Relaxed point defects in NbPtPd2 (I4/mmm)

Each is one defect in a periodic cell, named by the atoms that it adds and removes. Nearby atoms may have rearranged, and its site needn't be the most stable one. Unless it was free, the lattice is the bulk crystal's, which may come from another functional.

One Nb vacancy (Nb15Pd32Pt16), relaxed in r2SCAN:
63
Lattice="7.779 7.779 0 0 -7.779 8.1475 15.558 -15.558 16.295" pbc="T T T"
Pt 1.946 1.946 0
Nb 3.89 3.89 0
Pt 5.833 5.833 0
Pd 3.893 1.945 2.041
Pd 5.834 3.886 2.041
Pt 0 -3.89 4.074
Pt 3.89 -3.89 4.074
Nb 1.94 -1.94 4.052
Nb 5.839 -1.94 4.095
Pt 3.89 0 4.074
Pt 7.779 0 4.106
Nb 9.719 1.94 4.095
Pd 1.945 -3.886 6.107
Pd 5.834 -3.893 6.107
Pd 7.779 -1.954 6.098
Pd 3.886 -1.945 6.107
Pd 5.825 0 6.098
Pd 9.733 0 6.098
Pd 11.672 1.945 6.107
Pd 7.779 1.954 6.098
Nb 3.857 -7.779 8.147
Nb 7.779 -7.779 8.147
Pt 5.838 -5.838 8.147
Pt 9.72 -5.838 8.147
Nb 7.779 -3.857 8.147
Nb 11.669 -3.89 8.147
Pt 9.725 -1.946 8.147
Pt 13.617 -1.941 8.147
Pd 3.893 -9.724 10.188
Pd 7.779 -9.72 10.192
Pd 5.838 -7.779 10.192
Pd 9.72 -7.779 10.192
Pd 7.779 -5.838 10.192
Pd 11.665 -5.834 10.188
Pd 9.724 -3.893 10.188
Pd 13.613 -3.886 10.188
Pt 7.779 -11.669 12.221
Pt 11.669 -11.669 12.221
Nb 9.719 -9.719 12.243
Pt 11.669 -7.779 12.221
Nb 13.618 -5.839 12.2
Pd 9.724 -11.672 14.254
Pd 13.613 -11.665 14.254
Pd 11.672 -9.724 14.254
Pd 15.558 -9.72 14.251
Pd 13.617 -7.779 14.251
Pd 17.499 -7.779 14.251
Pd 15.558 -5.838 14.251
Pd 19.444 -5.834 14.254
Nb 11.701 -15.558 16.295
Pt 13.612 -13.612 16.295
Nb 15.558 -11.701 16.295
Pt 17.499 -9.72 16.295
Pd 11.665 -17.503 18.336
Pd 15.558 -17.512 18.344
Pd 13.604 -15.558 18.344
Pd 17.512 -15.558 18.344
Pd 15.558 -13.604 18.344
Pd 17.503 -11.665 18.336
Nb 13.618 -17.498 20.347
Pt 15.558 -15.558 20.337
Nb 17.498 -13.618 20.347
Nb 21.397 -13.618 20.39

One Pd vacancy (Nb16Pd31Pt16), relaxed in r2SCAN:
63
Lattice="7.779 7.779 0 0 -7.779 8.1475 15.558 -15.558 16.295" pbc="T T T"
Pd 5.834 3.889 2.037
Pt 0 -3.889 4.072
Nb 1.945 -1.943 4.071
Pt 3.887 -0.004 4.071
Pd 1.951 -3.897 6.111
Pd 5.841 -3.884 6.11
Pd 3.89 -1.945 6.111
Pd 7.779 -1.928 6.126
Pd 9.73 0.007 6.111
Pd 7.779 1.945 6.101
Pd 11.686 1.945 6.095
Pt 5.833 -5.834 8.149
Pt 9.725 -5.834 8.149
Nb 7.779 -3.882 8.15
Pt 9.728 -1.942 8.15
Pt 13.609 -1.948 8.15
Nb 3.888 -7.779 8.151
Nb 11.67 -3.889 8.151
Pd 3.89 -9.724 10.184
Pd 5.834 -7.779 10.184
Pd 9.724 -7.779 10.184
Pd 7.779 -5.834 10.184
Pd 11.686 -5.834 10.173
Pd 9.724 -3.89 10.184
Pd 13.663 -3.94 10.184
Pd 15.558 -1.962 10.195
Pt 3.892 -11.664 12.219
Pt 11.666 -11.664 12.219
Nb 5.834 -9.725 12.218
Nb 9.724 -9.725 12.218
Pt 7.779 -7.78 12.22
Pt 11.671 -7.783 12.219
Pt 15.558 -7.729 12.21
Nb 9.731 -5.834 12.219
Nb 13.645 -5.834 12.198
Pt 15.558 -3.94 12.21
Pd 19.43 -5.834 14.242
Pd 7.779 -13.613 14.267
Pd 9.717 -11.663 14.257
Pd 13.607 -11.676 14.259
Pd 11.669 -9.724 14.258
Pd 15.558 -9.741 14.274
Pd 13.62 -7.785 14.257
Pd 17.496 -7.785 14.257
Nb 11.67 -15.558 16.298
Nb 15.558 -15.526 16.318
Pt 13.663 -13.613 16.306
Pt 17.453 -13.613 16.306
Nb 15.558 -11.7 16.318
Nb 19.446 -11.668 16.298
Pt 17.507 -9.727 16.297
Pt 21.388 -9.721 16.297
Nb 15.558 -7.787 16.297
Pd 11.669 -17.503 18.332
Pd 15.558 -17.486 18.343
Pd 13.663 -15.508 18.332
Pd 17.453 -15.508 18.332
Pd 19.43 -13.613 18.321
Pd 17.453 -11.719 18.332
Nb 17.471 -13.613 20.346
Nb 13.613 -17.501 20.366
Nb 21.385 -13.613 20.366
Pd 21.386 -15.551 22.406

One Pt vacancy (Nb16Pd32Pt15), relaxed in r2SCAN:
63
Lattice="7.779 7.779 0 0 -7.779 8.1475 15.558 -15.558 16.295" pbc="T T T"
Nb 3.89 3.89 0
Pd 3.892 1.941 2.037
Pd 5.838 3.887 2.037
Pt 3.89 -3.89 4.074
Nb 5.839 -1.94 4.074
Pt 7.779 0 4.074
Nb 5.839 1.94 4.074
Nb 9.719 1.94 4.074
Pd 0 -5.834 6.11
Pd 1.941 -3.892 6.11
Pd 5.838 -3.887 6.11
Pd 3.892 -1.941 6.11
Pd 7.779 -1.945 6.11
Pd 5.834 0 6.11
Pd 9.724 0 6.11
Pd 11.666 1.941 6.11
Nb 3.89 -7.779 8.147
Pt 5.84 -5.84 8.138
Nb 7.779 -3.89 8.147
Nb 11.669 -3.89 8.147
Pt 9.718 -1.939 8.157
Pd 3.892 -9.72 10.185
Pd 7.779 -9.724 10.185
Pd 5.834 -7.779 10.185
Pd 9.724 -7.779 10.185
Pd 7.779 -5.834 10.185
Pd 11.666 -5.838 10.185
Pd 9.72 -3.892 10.185
Pd 13.617 -3.887 10.185
Pt 11.669 -11.669 12.221
Nb 9.719 -9.719 12.221
Nb 13.623 -9.714 12.221
Pt 11.68 -7.779 12.221
Nb 13.623 -5.844 12.221
Nb 17.493 -5.844 12.221
Pt 15.558 -3.901 12.221
Pd 15.558 -9.693 14.202
Pd 13.644 -7.779 14.202
Pd 17.472 -7.779 14.202
Pd 15.558 -5.865 14.202
Pd 9.72 -11.666 14.257
Pd 13.617 -11.671 14.257
Pd 11.666 -9.72 14.257
Pd 19.45 -5.838 14.257
Nb 11.669 -15.558 16.295
Nb 15.558 -15.558 16.335
Pt 9.718 -13.619 16.285
Pt 13.619 -13.619 16.305
Pt 17.497 -13.619 16.305
Nb 15.558 -11.669 16.295
Pt 13.619 -9.718 16.285
Pt 17.497 -9.718 16.285
Pt 21.398 -9.718 16.305
Nb 15.558 -7.779 16.255
Pd 11.666 -17.499 18.332
Pd 17.499 -11.666 18.332
Pd 15.558 -17.472 18.387
Pd 13.644 -15.558 18.387
Pd 17.472 -15.558 18.387
Pd 15.558 -13.644 18.387
Pt 15.558 -19.436 20.369
Nb 17.493 -17.493 20.369
Pt 19.436 -15.558 20.369
